Relaxed surfaces of CuRu7 (P-3m1)

Miller indices refer to the conventional cell with roughly a = 2.7 Å, c = 33.9 Å. A slab's termination, or an adsorbate's site, needn't be the most stable one. Unless it was free, the lattice is the bulk crystal's, which may come from another functional.

A (0001) slab (2 Cu and 14 Ru atoms), relaxed in r2SCAN:
16
Lattice="2.6958 0 0 -1.3479 2.3347 0 0 0 46.3451" pbc="T T F"
Cu 0 1.556 7.265
Ru 1.348 0.778 9.357
Ru 0 1.556 11.417
Ru 1.348 0.778 13.562
Ru 0 1.556 15.712
Ru 1.348 0.778 17.838
Ru 0 1.556 19.968
Ru 1.348 0.778 22.106
Ru 0 1.556 24.24
Ru 1.348 0.778 26.377
Ru 0 1.556 28.507
Ru 1.348 0.778 30.633
Ru 0 1.556 32.783
Ru 1.348 0.778 34.928
Ru 0 1.556 36.988
Cu 1.348 0.778 39.08
